Relaxed structures from a DFT study of As substituting for Si at the (211) twin boundary in C11b MoSi2

They can include metastable forms and reference structures, such as a clean host or a free molecule. Learned potentials proposed many of the starting structures, and made any amorphous part.

A periodic cell (AsMo54Si107), relaxed in r2SCAN with the first 27 atoms held:
162
Lattice="9.3072 3.9741 0 -2.8638 7.9482 0 0 0 25.7905" pbc="T T T"
Si 2.416 1.408 0
Mo 4.375 2.888 0
Si -0.39 4.099 0
Si 6.769 4.099 0
Si 4.564 5.382 0
Mo -0.637 6.862 0
Mo 6.523 6.862 0
Si 1.757 8.073 0
Si 6.712 9.357 0
Si 1.405 5.664 1.226
Si 8.564 5.664 1.226
Si 3.553 9.638 1.226
Mo 1.447 3.079 1.564
Mo 3.594 7.053 1.564
Mo 5.742 11.027 1.564
Si 3.587 4.451 1.991
Si -1.425 8.425 1.991
Si 5.735 8.425 1.991
Si 3.587 4.451 23.8
Si -1.425 8.425 23.8
Si 5.735 8.425 23.8
Mo 1.447 3.079 24.226
Mo 3.594 7.053 24.226
Mo 5.742 11.027 24.226
Si 1.405 5.664 24.564
Si 8.564 5.664 24.564
Si 3.553 9.638 24.564
Si 3.615 1.92 2.442
Si -1.397 5.894 2.442
Si 5.763 5.894 2.442
Mo 5.72 3.321 2.943
Mo 0.709 7.296 2.943
Mo 7.868 7.296 2.944
Si 0.693 4.714 3.421
Si 7.852 4.714 3.421
Si 2.841 8.688 3.421
Si 0.725 2.185 3.844
Si 2.873 6.16 3.844
Si 5.021 10.133 3.844
Mo 2.866 3.58 4.328
Mo -2.145 7.554 4.329
Mo 5.014 7.555 4.328
Si 5.009 4.991 4.823
Si -0.004 8.965 4.826
Si 7.155 8.965 4.826
Si 5.021 2.452 5.25
Si 0.01 6.426 5.249
Si 7.169 6.426 5.25
Mo 0.005 3.846 5.75
Mo 7.164 3.845 5.748
Mo 2.152 7.819 5.75
Si 0.001 1.266 6.21
Si 2.15 5.241 6.21
Si 4.296 9.215 6.212
Si 2.153 2.709 6.676
Si 4.301 6.681 6.677
Si 6.447 10.656 6.678
Mo 4.298 4.105 7.136
Mo -0.714 8.077 7.143
Mo 6.442 8.077 7.141
Si -0.721 5.499 7.638
Si 6.438 5.496 7.639
Si 1.428 9.468 7.64
Si -0.711 2.957 8.061
Si 6.452 2.956 8.062
Si 1.441 6.929 8.064
Mo 1.438 4.368 8.561
Mo 8.593 4.366 8.561
Mo 3.581 8.341 8.564
Si 1.422 1.789 9.033
Si 3.577 5.765 9.048
Si 5.722 9.736 9.044
Si 3.619 3.241 9.449
Si -1.404 7.209 9.475
Si 5.758 7.205 9.471
Mo -1.421 4.631 9.94
Mo 5.741 4.625 9.944
Mo 0.725 8.616 9.946
Si 0.695 6.035 10.447
Si 7.842 6.023 10.448
Si 2.848 9.998 10.447
Si 0.659 3.512 10.874
Si 7.87 3.486 10.9
Si 2.868 7.466 10.91
Mo 0.687 0.885 11.325
Mo 2.852 4.873 11.328
Mo 5.011 8.831 11.327
Si 5.044 6.247 11.672
Si -2.123 6.252 11.671
As 2.853 2.277 11.758
Si -0.265 2.562 12.898
Mo -0.082 5.048 12.9
Mo 7.092 5.052 12.897
Si 1.883 6.532 12.893
Si 6.836 7.808 12.9
Mo 2.116 9.013 12.902
Si 4.046 10.501 12.892
Si 4.744 3.88 12.986
Si -0.345 7.739 12.997
Si 2.856 2.296 14.129
Si -2.144 6.239 14.129
Si 5.035 6.261 14.122
Mo 0.677 0.878 14.476
Mo 2.842 4.868 14.475
Mo 5.001 8.83 14.467
Si 0.703 3.489 14.896
Si 7.864 3.483 14.897
Si 2.856 7.464 14.887
Si 0.682 6.022 15.347
Si 7.836 6.022 15.348
Si 2.824 9.994 15.331
Mo -1.425 4.618 15.849
Mo 5.73 4.618 15.834
Mo 0.712 8.594 15.834
Si 3.6 3.228 16.328
Si -1.417 7.199 16.326
Si 5.749 7.201 16.324
Si 1.417 1.782 16.749
Si 3.568 5.76 16.747
Si 5.716 9.729 16.749
Mo 1.428 4.362 17.235
Mo 8.582 4.361 17.236
Mo 3.575 8.337 17.228
Si -0.714 2.951 17.729
Si 6.444 2.951 17.725
Si 1.432 6.929 17.723
Si -0.726 5.491 18.154
Si 6.432 5.49 18.154
Si 1.421 9.463 18.151
Mo 4.291 4.098 18.649
Mo -0.722 8.073 18.649
Mo 6.437 8.072 18.65
Si 2.146 2.704 19.114
Si 4.294 6.678 19.113
Si 6.441 10.652 19.114
Si -0.005 1.262 19.58
Si 2.143 5.237 19.579
Si 4.291 9.211 19.579
Mo -0.001 3.842 20.043
Mo 7.158 3.841 20.043
Mo 2.147 7.816 20.041
Si 5.017 2.448 20.54
Si 0.006 6.423 20.541
Si 7.165 6.422 20.541
Si 5.004 4.988 20.965
Si -0.008 8.962 20.965
Si 7.152 8.962 20.965
Mo 2.863 3.578 21.462
Mo -2.148 7.552 21.462
Mo 5.01 7.552 21.462
Si 0.722 2.183 21.947
Si 2.87 6.157 21.946
Si 5.018 10.131 21.946
Si 0.691 4.712 22.369
Si 7.85 4.712 22.369
Si 2.838 8.686 22.368
Mo 5.718 3.32 22.847
Mo 0.706 7.294 22.847
Mo 7.865 7.294 22.847
Si 3.613 1.919 23.347
Si -1.398 5.893 23.347
Si 5.761 5.893 23.347

A periodic cell (AsMo54Si107), relaxed in r2SCAN with the first 27 atoms held:
162
Lattice="9.3072 3.9741 0 -2.8638 7.9482 0 0 0 25.7905" pbc="T T T"
Si 2.416 1.408 0
Mo 4.375 2.888 0
Si -0.39 4.099 0
Si 6.769 4.099 0
Si 4.564 5.382 0
Mo -0.637 6.862 0
Mo 6.523 6.862 0
Si 1.757 8.073 0
Si 6.712 9.357 0
Si 1.405 5.664 1.226
Si 8.564 5.664 1.226
Si 3.553 9.638 1.226
Mo 1.447 3.079 1.564
Mo 3.594 7.053 1.564
Mo 5.742 11.027 1.564
Si 3.587 4.451 1.991
Si -1.425 8.425 1.991
Si 5.735 8.425 1.991
Si 3.587 4.451 23.8
Si -1.425 8.425 23.8
Si 5.735 8.425 23.8
Mo 1.447 3.079 24.226
Mo 3.594 7.053 24.226
Mo 5.742 11.027 24.226
Si 1.405 5.664 24.564
Si 8.564 5.664 24.564
Si 3.553 9.638 24.564
Si 3.614 1.919 2.44
Si -1.398 5.893 2.441
Si 5.762 5.894 2.441
Mo 5.719 3.321 2.945
Mo 0.707 7.294 2.945
Mo 7.867 7.294 2.947
Si 0.692 4.712 3.42
Si 7.851 4.712 3.421
Si 2.841 8.687 3.416
Si 0.723 2.184 3.842
Si 2.872 6.158 3.842
Si 5.019 10.133 3.843
Mo 2.864 3.578 4.331
Mo -2.147 7.553 4.333
Mo 5.012 7.554 4.331
Si 5.007 4.989 4.825
Si -0.005 8.963 4.824
Si 7.153 8.962 4.826
Si 5.021 2.451 5.248
Si 0.008 6.424 5.246
Si 7.167 6.425 5.251
Mo 2.153 7.821 5.745
Mo 0.005 3.843 5.754
Mo 7.161 3.845 5.752
Si -0.002 1.265 6.211
Si 2.15 5.234 6.207
Si 4.295 9.214 6.212
Si 2.152 2.702 6.674
Si 4.299 6.681 6.676
Si 6.443 10.655 6.676
Mo 4.292 4.101 7.144
Mo -0.716 8.073 7.148
Mo 6.441 8.075 7.148
Si -0.729 5.493 7.631
Si 6.432 5.495 7.641
Si 1.427 9.471 7.643
Si 1.457 6.938 8.019
Si -0.711 2.955 8.067
Si 6.45 2.956 8.067
Mo 1.433 4.371 8.571
Mo 8.589 4.37 8.563
Mo 3.582 8.337 8.567
Si 1.434 1.785 9.045
Si 3.588 5.76 9.045
Si 5.719 9.731 9.048
Si 3.61 3.228 9.478
Si -1.467 7.222 9.457
Si 5.753 7.201 9.478
Mo -1.418 4.625 9.948
Mo 0.732 8.606 9.945
Mo 5.739 4.624 9.951
As 0.681 6.029 10.464
Si 7.842 6.023 10.456
Si 2.835 10.002 10.451
Si 0.723 3.431 10.918
Si 7.869 3.493 10.908
Si 2.911 7.482 10.931
Mo 0.706 0.883 11.337
Mo 2.854 4.862 11.326
Mo 5.006 8.841 11.331
Si 2.904 2.268 11.687
Si 5.047 6.25 11.686
Si -2.14 6.252 11.697
Si -0.271 2.561 12.91
Si 4.691 3.841 12.916
Mo -0.069 5.06 12.891
Mo 7.085 5.054 12.898
Si 1.908 6.539 12.93
Si 6.832 7.818 12.924
Mo 2.08 9.025 12.894
Si 4.032 10.512 12.902
Si -0.326 7.823 12.962
Si 2.876 2.285 14.117
Si -2.137 6.261 14.119
Si 5.028 6.256 14.121
Mo 0.689 0.893 14.474
Mo 2.848 4.861 14.469
Mo 4.989 8.839 14.47
Si 0.706 3.494 14.897
Si 7.864 3.493 14.897
Si 2.861 7.469 14.909
Si 0.674 6.025 15.344
Si 7.834 6.026 15.349
Si 2.825 10 15.346
Mo -1.43 4.625 15.838
Mo 5.73 4.624 15.841
Mo 0.718 8.596 15.835
Si 3.599 3.228 16.323
Si -1.416 7.204 16.324
Si 5.746 7.205 16.324
Si 1.42 1.787 16.749
Si 5.715 9.735 16.749
Si 3.569 5.758 16.75
Mo 1.427 4.366 17.23
Mo 8.585 4.366 17.233
Mo 3.574 8.34 17.233
Si -0.715 2.957 17.727
Si 6.445 2.956 17.728
Si 1.432 6.93 17.727
Si -0.728 5.494 18.151
Si 6.432 5.494 18.153
Si 1.42 9.467 18.153
Mo 4.29 4.101 18.649
Mo -0.721 8.075 18.648
Mo 6.438 8.075 18.649
Si 2.146 2.706 19.114
Si 4.294 6.68 19.115
Si 6.441 10.655 19.114
Si -0.005 1.265 19.58
Si 2.143 5.239 19.58
Si 4.291 9.213 19.581
Mo -0.001 3.844 20.041
Mo 7.159 3.844 20.043
Mo 2.147 7.818 20.042
Si 5.017 2.45 20.541
Si 0.005 6.424 20.541
Si 7.165 6.425 20.541
Si 5.004 4.989 20.965
Si -0.008 8.963 20.965
Si 7.152 8.963 20.965
Mo 2.863 3.579 21.462
Mo -2.149 7.553 21.461
Mo 5.011 7.553 21.462
Si 0.722 2.184 21.947
Si 2.87 6.158 21.947
Si 5.018 10.132 21.947
Si 0.69 4.713 22.369
Si 7.85 4.713 22.369
Si 2.838 8.687 22.369
Mo 5.718 3.32 22.847
Mo 0.706 7.295 22.847
Mo 7.865 7.295 22.847
Si 3.613 1.919 23.347
Si -1.399 5.893 23.347
Si 5.761 5.893 23.347

A periodic cell (AsMo54Si107), relaxed in r2SCAN with the first 27 atoms held:
162
Lattice="9.3072 3.9741 0 -2.8638 7.9482 0 0 0 25.7905" pbc="T T T"
Si 2.416 1.408 0
Mo 4.375 2.888 0
Si -0.39 4.099 0
Si 6.769 4.099 0
Si 4.564 5.382 0
Mo -0.637 6.862 0
Mo 6.523 6.862 0
Si 1.757 8.073 0
Si 6.712 9.357 0
Si 1.405 5.664 1.226
Si 8.564 5.664 1.226
Si 3.553 9.638 1.226
Mo 1.447 3.079 1.564
Mo 3.594 7.053 1.564
Mo 5.742 11.027 1.564
Si 3.587 4.451 1.991
Si -1.425 8.425 1.991
Si 5.735 8.425 1.991
Si 3.587 4.451 23.8
Si -1.425 8.425 23.8
Si 5.735 8.425 23.8
Mo 1.447 3.079 24.226
Mo 3.594 7.053 24.226
Mo 5.742 11.027 24.226
Si 1.405 5.664 24.564
Si 8.564 5.664 24.564
Si 3.553 9.638 24.564
Si 3.614 1.919 2.443
Si -1.397 5.894 2.443
Si 5.762 5.894 2.442
Mo 5.719 3.321 2.942
Mo 0.708 7.295 2.943
Mo 7.867 7.295 2.943
Si 0.692 4.714 3.422
Si 7.852 4.714 3.422
Si 2.84 8.687 3.421
Si 0.724 2.185 3.845
Si 2.872 6.159 3.845
Si 5.02 10.133 3.844
Mo 2.865 3.579 4.328
Mo -2.147 7.554 4.328
Mo 5.013 7.554 4.328
Si 5.007 4.99 4.825
Si -0.006 8.963 4.828
Si 7.155 8.965 4.827
Si 5.02 2.45 5.249
Si 0.008 6.425 5.252
Si 7.169 6.426 5.251
Mo 0.003 3.845 5.749
Mo 7.162 3.845 5.746
Mo 2.151 7.819 5.746
Si -0.002 1.267 6.214
Si 2.147 5.241 6.212
Si 4.295 9.214 6.211
Si 2.15 2.707 6.678
Si 4.298 6.682 6.677
Si 6.446 10.656 6.679
Mo 4.295 4.102 7.137
Mo -0.718 8.075 7.143
Mo 6.442 8.078 7.142
Si -0.724 5.497 7.646
Si 6.438 5.497 7.636
Si 1.425 9.468 7.638
Si -0.71 2.961 8.069
Si 6.451 2.955 8.062
Si 1.438 6.931 8.065
Mo 1.434 4.37 8.559
Mo 8.591 4.369 8.555
Mo 3.58 8.34 8.557
Si 1.424 1.791 9.045
Si 3.579 5.76 9.039
Si 5.721 9.737 9.047
Si 3.609 3.228 9.463
Si -1.412 7.205 9.487
Si 5.752 7.207 9.468
Mo 5.743 4.624 9.939
Mo 0.726 8.607 9.943
Mo -1.426 4.629 9.958
Si 0.692 6.018 10.448
Si 7.844 6.029 10.441
Si 2.83 10 10.447
Si 0.717 3.493 10.905
Si 7.864 3.494 10.896
Si 2.852 7.463 10.89
Mo 0.679 0.898 11.314
Mo 2.872 4.855 11.316
Mo 4.982 8.829 11.324
Si 2.89 2.309 11.678
Si -2.196 6.242 11.697
Si 5.048 6.25 11.661
Si -0.276 2.573 12.896
Si 4.696 3.836 12.896
Mo -0.04 5.043 12.895
Mo 7.072 5.055 12.894
Si 1.969 6.498 12.895
As -0.32 7.784 12.896
Si 6.834 7.814 12.896
Mo 2.09 9.008 12.895
Si 4.029 10.511 12.895
Si 2.888 2.309 14.113
Si -2.197 6.243 14.095
Si 5.047 6.25 14.129
Mo 0.678 0.898 14.476
Mo 2.871 4.855 14.474
Mo 4.981 8.829 14.466
Si 0.717 3.493 14.886
Si 7.863 3.495 14.894
Si 2.851 7.463 14.9
Si 0.69 6.018 15.343
Si 7.843 6.029 15.35
Si 2.829 10 15.344
Mo -1.428 4.629 15.832
Mo 0.725 8.607 15.847
Mo 5.741 4.624 15.851
Si 3.608 3.228 16.327
Si -1.413 7.205 16.303
Si 5.75 7.207 16.322
Si 1.423 1.79 16.746
Si 5.719 9.737 16.744
Si 3.578 5.76 16.751
Mo 1.433 4.37 17.231
Mo 8.589 4.369 17.235
Mo 3.578 8.34 17.233
Si -0.711 2.96 17.721
Si 6.45 2.955 17.728
Si 1.436 6.931 17.725
Si -0.725 5.497 18.144
Si 6.437 5.497 18.154
Si 1.424 9.468 18.152
Mo -0.719 8.075 18.647
Mo 6.441 8.078 18.649
Mo 4.294 4.102 18.653
Si 2.149 2.706 19.113
Si 4.297 6.682 19.113
Si 6.445 10.656 19.111
Si -0.003 1.267 19.576
Si 2.146 5.24 19.578
Si 4.294 9.214 19.579
Mo 0.002 3.845 20.041
Mo 7.161 3.845 20.044
Mo 2.15 7.818 20.044
Si 5.019 2.45 20.541
Si 0.007 6.425 20.538
Si 7.168 6.426 20.539
Si 5.006 4.99 20.966
Si -0.006 8.964 20.962
Si 7.154 8.965 20.963
Mo 2.865 3.579 21.462
Mo -2.147 7.554 21.462
Mo 5.013 7.554 21.463
Si 0.724 2.185 21.945
Si 2.871 6.159 21.946
Si 5.02 10.133 21.946
Si 0.692 4.714 22.367
Si 7.852 4.714 22.368
Si 2.84 8.687 22.368
Mo 5.719 3.321 22.849
Mo 0.707 7.295 22.848
Mo 7.867 7.295 22.848
Si 3.614 1.919 23.346
Si -1.398 5.894 23.346
Si 5.762 5.894 23.347

A periodic cell (AsMo54Si107), relaxed in r2SCAN with the first 27 atoms held:
162
Lattice="9.3072 3.9741 0 -2.8638 7.9482 0 0 0 25.7905" pbc="T T T"
Si 2.416 1.408 0
Mo 4.375 2.888 0
Si -0.39 4.099 0
Si 6.769 4.099 0
Si 4.564 5.382 0
Mo -0.637 6.862 0
Mo 6.523 6.862 0
Si 1.757 8.073 0
Si 6.712 9.357 0
Si 1.405 5.664 1.226
Si 8.564 5.664 1.226
Si 3.553 9.638 1.226
Mo 1.447 3.079 1.564
Mo 3.594 7.053 1.564
Mo 5.742 11.027 1.564
Si 3.587 4.451 1.991
Si -1.425 8.425 1.991
Si 5.735 8.425 1.991
Si 3.587 4.451 23.8
Si -1.425 8.425 23.8
Si 5.735 8.425 23.8
Mo 1.447 3.079 24.226
Mo 3.594 7.053 24.226
Mo 5.742 11.027 24.226
Si 1.405 5.664 24.564
Si 8.564 5.664 24.564
Si 3.553 9.638 24.564
Si 3.615 1.919 2.439
Si -1.397 5.893 2.439
Si 5.762 5.894 2.44
Mo 5.719 3.321 2.947
Mo 0.707 7.295 2.946
Mo 7.867 7.294 2.947
Si 0.692 4.712 3.419
Si 7.851 4.712 3.421
Si 2.84 8.687 3.42
Si 0.725 2.182 3.839
Si 2.872 6.159 3.843
Si 5.019 10.133 3.843
Mo 2.864 3.58 4.331
Mo -2.146 7.553 4.332
Mo 5.012 7.554 4.333
Si 5.006 4.989 4.825
Si -0.003 8.965 4.822
Si 7.154 8.962 4.823
Si 5.02 2.451 5.25
Si 0.01 6.427 5.245
Si 7.167 6.424 5.249
Mo 0.005 3.84 5.749
Mo 7.162 3.846 5.755
Mo 2.15 7.82 5.75
Si -0.001 1.264 6.211
Si 2.151 5.239 6.21
Si 4.292 9.213 6.211
Si 2.154 2.708 6.673
Si 4.298 6.681 6.68
Si 6.44 10.654 6.668
Mo 4.295 4.101 7.146
Mo -0.718 8.076 7.147
Mo 6.444 8.079 7.148
Si -0.706 5.466 7.601
Si 6.434 5.497 7.64
Si 1.427 9.469 7.644
Si -0.716 2.957 8.072
Si 6.447 2.96 8.067
Si 1.451 6.93 8.059
Mo 1.434 4.375 8.567
Mo 8.601 4.366 8.569
Mo 3.578 8.337 8.565
Si 1.428 1.846 9.044
Si 5.675 9.713 9.036
Si 3.581 5.761 9.052
Si 3.618 3.235 9.483
As -1.407 7.205 9.499
Si 5.76 7.204 9.481
Mo 5.746 4.629 9.945
Mo 0.728 8.599 9.947
Mo -1.418 4.622 9.953
Si 0.738 6.004 10.48
Si 7.844 6.034 10.462
Si 2.835 10.002 10.46
Si 0.711 3.494 10.919
Si 7.86 3.495 10.914
Si 2.865 7.465 10.911
Mo 0.697 0.895 11.335
Mo 2.868 4.858 11.336
Mo 4.997 8.837 11.328
Si 2.897 2.277 11.687
Si 5.043 6.252 11.682
Si -2.158 6.226 11.754
Si -0.27 2.569 12.909
Si 4.692 3.84 12.931
Mo -0.07 5.059 12.896
Mo 7.084 5.054 12.898
Si 1.889 6.534 12.904
Si -0.325 7.818 12.937
Si 6.831 7.807 12.923
Mo 2.075 9.026 12.896
Si 4.027 10.509 12.902
Si 2.877 2.284 14.119
Si -2.14 6.265 14.138
Si 5.023 6.256 14.122
Mo 0.69 0.895 14.47
Mo 2.842 4.864 14.47
Mo 4.986 8.838 14.469
Si 0.706 3.494 14.897
Si 7.861 3.494 14.897
Si 2.852 7.467 14.898
Si 0.676 6.027 15.344
Si 7.835 6.027 15.35
Si 2.822 10 15.346
Mo -1.431 4.625 15.841
Mo 5.729 4.624 15.84
Mo 0.717 8.599 15.839
Si 3.597 3.231 16.323
Si -1.414 7.208 16.328
Si 5.744 7.205 16.323
Si 1.419 1.788 16.749
Si 3.567 5.76 16.748
Si 5.713 9.735 16.749
Mo 1.425 4.367 17.232
Mo 8.584 4.367 17.233
Mo 3.573 8.34 17.231
Si -0.716 2.956 17.729
Si 6.443 2.956 17.728
Si 1.432 6.931 17.727
Si -0.729 5.494 18.153
Si 6.431 5.495 18.153
Si 1.419 9.468 18.152
Mo 4.289 4.102 18.649
Mo -0.723 8.076 18.65
Mo 6.437 8.076 18.649
Si 2.145 2.707 19.114
Si 4.293 6.681 19.114
Si 6.441 10.655 19.115
Si -0.006 1.266 19.581
Si 2.142 5.24 19.58
Si 4.29 9.213 19.58
Mo -0.002 3.845 20.042
Mo 7.158 3.844 20.042
Mo 2.146 7.818 20.042
Si 5.016 2.451 20.541
Si 0.005 6.425 20.541
Si 7.164 6.425 20.541
Si 5.003 4.989 20.965
Si -0.008 8.964 20.966
Si 7.151 8.964 20.965
Mo 2.862 3.58 21.462
Mo -2.15 7.554 21.462
Mo 5.01 7.554 21.462
Si 0.721 2.185 21.947
Si 2.869 6.159 21.947
Si 5.017 10.133 21.947
Si 0.69 4.713 22.369
Si 7.849 4.713 22.369
Si 2.838 8.687 22.369
Mo 5.717 3.321 22.847
Mo 0.706 7.295 22.847
Mo 7.865 7.295 22.847
Si 3.613 1.919 23.347
Si -1.399 5.893 23.347
Si 5.76 5.893 23.347

A periodic cell (AsMo54Si107), relaxed in r2SCAN with the first 27 atoms held:
162
Lattice="9.3072 3.9741 0 -2.8638 7.9482 0 0 0 25.7905" pbc="T T T"
Si 2.416 1.408 0
Mo 4.375 2.888 0
Si -0.39 4.099 0
Si 6.769 4.099 0
Si 4.564 5.382 0
Mo -0.637 6.862 0
Mo 6.523 6.862 0
Si 1.757 8.073 0
Si 6.712 9.357 0
Si 1.405 5.664 1.226
Si 8.564 5.664 1.226
Si 3.553 9.638 1.226
Mo 1.447 3.079 1.564
Mo 3.594 7.053 1.564
Mo 5.742 11.027 1.564
Si 3.587 4.451 1.991
Si -1.425 8.425 1.991
Si 5.735 8.425 1.991
Si 3.587 4.451 23.8
Si -1.425 8.425 23.8
Si 5.735 8.425 23.8
Mo 1.447 3.079 24.226
Mo 3.594 7.053 24.226
Mo 5.742 11.027 24.226
Si 1.405 5.664 24.564
Si 8.564 5.664 24.564
Si 3.553 9.638 24.564
Si 3.614 1.92 2.441
Si -1.397 5.894 2.441
Si 5.763 5.894 2.44
Mo 5.72 3.321 2.944
Mo 0.708 7.295 2.945
Mo 7.868 7.296 2.945
Si 0.692 4.713 3.421
Si 7.852 4.714 3.42
Si 2.84 8.687 3.419
Si 0.725 2.186 3.843
Si 2.872 6.159 3.843
Si 5.021 10.134 3.842
Mo 2.866 3.58 4.33
Mo -2.146 7.555 4.331
Mo 5.013 7.555 4.329
Si 5.008 4.99 4.824
Si -0.004 8.965 4.826
Si 7.156 8.965 4.824
Si 5.022 2.45 5.245
Si 0.009 6.427 5.25
Si 7.169 6.427 5.248
Mo 7.164 3.847 5.748
Mo 0.005 3.847 5.752
Mo 2.153 7.82 5.751
Si 0 1.268 6.211
Si 2.147 5.24 6.209
Si 4.297 9.217 6.209
Si 2.151 2.708 6.677
Si 4.301 6.685 6.671
Si 6.448 10.658 6.676
Mo 4.295 4.101 7.142
Mo -0.716 8.08 7.148
Mo 6.442 8.079 7.141
Si -0.724 5.497 7.64
Si 6.442 5.498 7.636
Si 1.426 9.471 7.641
Si -0.71 2.959 8.066
Si 6.456 2.96 8.057
Si 1.435 6.933 8.056
Mo 1.437 4.372 8.568
Mo 8.595 4.37 8.563
Mo 3.584 8.346 8.563
Si 1.424 1.792 9.044
Si 3.591 5.737 9.006
Si 5.727 9.741 9.045
Si 3.598 3.237 9.479
Si -1.409 7.211 9.474
Si 5.758 7.209 9.468
Mo -1.427 4.625 9.946
Mo 5.738 4.638 9.943
Mo 0.739 8.601 9.955
Si 0.638 6.003 10.447
Si 2.842 10.064 10.428
Si 7.849 6.029 10.451
Si 0.717 3.492 10.909
Si 7.883 3.498 10.91
As 2.855 7.468 10.948
Mo 0.709 0.896 11.323
Mo 2.85 4.865 11.338
Mo 5.001 8.846 11.322
Si 2.892 2.289 11.685
Si 5.116 6.24 11.712
Si -2.122 6.258 11.68
Si -0.261 2.56 12.897
Si 4.683 3.844 12.933
Mo 7.106 5.045 12.9
Mo -0.087 5.051 12.891
Si -0.342 7.827 12.905
Si 6.837 7.821 12.92
Mo 2.063 9.031 12.912
Si 4.028 10.511 12.898
Si 1.836 6.521 12.977
Si 2.873 2.281 14.126
Si -2.138 6.255 14.119
Si 5.008 6.256 14.11
Mo 0.696 0.889 14.467
Mo 2.836 4.856 14.48
Mo 4.987 8.837 14.469
Si 0.699 3.486 14.9
Si 7.865 3.487 14.895
Si 2.86 7.469 14.912
Si 7.832 6.023 15.341
Si 2.824 10.001 15.347
Si 0.671 6.019 15.362
Mo -1.431 4.623 15.839
Mo 5.727 4.623 15.837
Mo 0.719 8.596 15.843
Si 3.597 3.226 16.327
Si -1.416 7.204 16.321
Si 5.744 7.202 16.319
Si 1.419 1.784 16.749
Si 5.714 9.732 16.748
Si 3.568 5.757 16.753
Mo 1.424 4.363 17.234
Mo 8.585 4.365 17.229
Mo 3.574 8.339 17.234
Si -0.717 2.954 17.727
Si 6.443 2.956 17.726
Si 1.433 6.928 17.731
Si -0.73 5.492 18.153
Si 6.43 5.493 18.151
Si 1.42 9.467 18.154
Mo -0.723 8.073 18.649
Mo 6.436 8.074 18.648
Mo 4.289 4.1 18.65
Si 2.145 2.704 19.115
Si 4.293 6.679 19.115
Si 6.44 10.653 19.113
Si -0.006 1.264 19.58
Si 2.142 5.237 19.582
Si 4.291 9.213 19.581
Mo -0.002 3.843 20.042
Mo 7.158 3.843 20.041
Mo 2.146 7.817 20.043
Si 5.016 2.449 20.541
Si 0.004 6.423 20.541
Si 7.164 6.424 20.54
Si 5.003 4.988 20.966
Si -0.009 8.962 20.966
Si 7.151 8.962 20.965
Mo 2.862 3.578 21.462
Mo -2.15 7.552 21.462
Mo 5.01 7.553 21.462
Si 0.721 2.184 21.947
Si 2.869 6.158 21.947
Si 5.017 10.132 21.947
Si 0.69 4.712 22.369
Si 7.849 4.712 22.369
Si 2.838 8.686 22.37
Mo 5.717 3.32 22.847
Mo 0.706 7.294 22.847
Mo 7.865 7.294 22.847
Si 3.613 1.919 23.348
Si -1.399 5.893 23.347
Si 5.761 5.893 23.348
